Relaxed structures: Y3Si5 on Si(111), with segregated Sc

The contact is strained to fit the semiconductor's face, in one or more orientations, and the learned potential PET-MAD chose the terminations. DFT then relaxed each cell, with the semiconductor's middle held.

A periodic cell with two interfaces (Sc2Si63Y10), relaxed in r2SCAN:
75
Lattice="0 6.6622 0 -5.7697 -3.3311 0 -0.0115 -0.0313 39.2997" pbc="T T T"
Si -3.846 0 1.178
Si 0 0 1.178
Si -1.923 3.331 1.178
Si -3.846 -2.221 1.963
Si -1.923 1.11 1.963
Si 0 4.442 1.963
Si -3.846 -2.221 4.318
Si -5.77 1.11 4.318
Si -1.923 1.11 4.318
Si -5.77 -1.11 5.104
Si -1.923 -1.11 5.104
Si -3.846 2.221 5.104
Si -1.926 -1.113 7.463
Si -3.851 2.217 7.462
Si -0.006 2.218 7.462
Si -3.847 -0.009 8.24
Si -5.766 3.326 8.237
Si -1.925 3.326 8.242
Si -3.866 -0.013 10.58
Si -0.003 0.008 10.58
Si -1.957 3.338 10.585
Si -3.887 -2.233 11.535
Si -1.917 1.085 11.464
Si -0.014 4.473 11.466
Y -3.865 0.068 13.54
Y -1.867 3.284 13.545
Sc -0.105 -0.054 13.593
Si -5.546 -1.292 15.492
Si -1.956 1.103 15.528
Si -3.886 2.577 15.489
Si -0.02 4.443 15.529
Si -2.21 5.376 15.505
Y -0.128 -0.049 17.593
Y -3.894 0.084 17.584
Y -1.835 3.249 17.579
Si -2.231 -1.294 19.633
Si -3.87 2.527 19.633
Si -5.563 -1.262 19.69
Si -1.959 1.088 19.672
Si -0.027 4.433 19.674
Y -3.846 0.025 21.727
Y -1.957 3.316 21.719
Y -0.05 6.598 21.727
Si -4.063 -2.13 23.769
Si -1.93 -1.124 23.764
Si -1.668 1.292 23.84
Si -3.868 2.183 23.764
Si -0.059 4.078 23.84
Sc -2.046 3.368 25.704
Y -3.786 -0.004 25.765
Y -5.765 3.23 25.765
Si -3.827 2.204 27.838
Si -0.015 2.196 27.767
Si -1.929 5.493 27.838
Si -3.856 -0.041 28.721
Si -5.768 3.309 28.721
Si -1.905 3.287 28.713
Si -3.863 -0.027 31.061
Si -0.015 -0.025 31.061
Si -1.934 3.303 31.059
Si -1.933 1.081 31.838
Si -3.853 4.41 31.836
Si -0.01 4.412 31.838
Si -1.935 1.079 34.196
Si -3.858 4.41 34.196
Si -0.011 4.41 34.196
Si -3.858 2.189 34.981
Si -0.011 2.189 34.981
Si -1.935 5.52 34.981
Si -3.858 2.189 37.337
Si -0.011 2.189 37.337
Si -1.935 5.52 37.337
Si -3.858 -0.031 38.122
Si -1.935 3.3 38.122
Si -0.011 6.631 38.122
